Relaxed surfaces of N9Ti10Au3 (R-3m)

Miller indices refer to the conventional cell with roughly a = 3.0 Å, c = 92.6 Å. A slab's termination, or an adsorbate's site, needn't be the most stable one. Unless it was free, the lattice is the bulk crystal's, which may come from another functional.

A (0001) slab with Au beyond the crystal's formula (Au4N9Ti10), relaxed in r2SCAN:
23
Lattice="3.0006 0 0 -1.5003 2.5986 0 0 0 45.5208" pbc="T T F"
Au 0 0 7.381
Au 0 1.732 9.733
Ti 1.5 0.866 11.883
N 0 0 12.991
Ti 0 1.732 14.213
N 1.5 0.866 15.456
Ti 0 0 16.689
N 0 1.732 17.887
Ti 1.5 0.866 19.097
N 0 0 20.327
Ti 0 1.732 21.555
N 1.5 0.866 22.76
Ti 0 0 23.965
N 0 1.732 25.194
Ti 1.5 0.866 26.424
N 0 0 27.634
Ti 0 1.732 28.832
N 1.5 0.866 30.065
Ti 0 0 31.308
N 0 1.732 32.529
Ti 1.5 0.866 33.638
Au 0 0 35.788
Au 0 1.732 38.14

A (0001) slab with Au3 beyond the crystal's formula (Au6N9Ti10), relaxed in r2SCAN:
25
Lattice="3.0006 0 0 -1.5003 2.5986 0 0 0 50.2257" pbc="T T F"
Au 0 0 7.408
Au 0 1.732 9.728
Au 1.5 0.866 12.063
Ti 0 0 14.227
N 0 1.732 15.334
Ti 1.5 0.866 16.561
N 0 0 17.803
Ti 0 1.732 19.032
N 1.5 0.866 20.234
Ti 0 0 21.444
N 0 1.732 22.677
Ti 1.5 0.866 23.905
N 0 0 25.113
Ti 0 1.732 26.321
N 1.5 0.866 27.549
Ti 0 0 28.782
N 0 1.732 29.992
Ti 1.5 0.866 31.194
N 0 0 32.423
Ti 0 1.732 33.665
N 1.5 0.866 34.891
Ti 0 0 35.999
Au 0 1.732 38.163
Au 1.5 0.866 40.498
Au 0 0 42.818

A (0001) slab with Au2N9Ti10 beyond the crystal's formula (Au5N18Ti20), relaxed in r2SCAN:
43
Lattice="3.0006 0 0 -1.5003 2.5986 0 0 0 71.6368" pbc="T T F"
Au 0 0 7.357
Ti 0 1.732 9.514
N 1.5 0.866 10.626
Ti 0 0 11.851
N 0 1.732 13.094
Ti 1.5 0.866 14.327
N 0 0 15.526
Ti 0 1.732 16.738
N 1.5 0.866 17.97
Ti 0 0 19.2
N 0 1.732 20.407
Ti 1.5 0.866 21.616
N 0 0 22.844
Ti 0 1.732 24.076
N 1.5 0.866 25.289
Ti 0 0 26.488
N 0 1.732 27.72
Ti 1.5 0.866 28.964
N 0 0 30.187
Ti 0 1.732 31.298
Au 1.5 0.866 33.464
Au 0 0 35.818
Au 0 1.732 38.172
Ti 1.5 0.866 40.339
N 0 0 41.45
Ti 0 1.732 42.673
N 1.5 0.866 43.917
Ti 0 0 45.149
N 0 1.732 46.348
Ti 1.5 0.866 47.561
N 0 0 48.793
Ti 0 1.732 50.021
N 1.5 0.866 51.23
Ti 0 0 52.437
N 0 1.732 53.667
Ti 1.5 0.866 54.898
N 0 0 56.11
Ti 0 1.732 57.31
N 1.5 0.866 58.543
Ti 0 0 59.786
N 0 1.732 61.011
Ti 1.5 0.866 62.123
Au 0 0 64.28
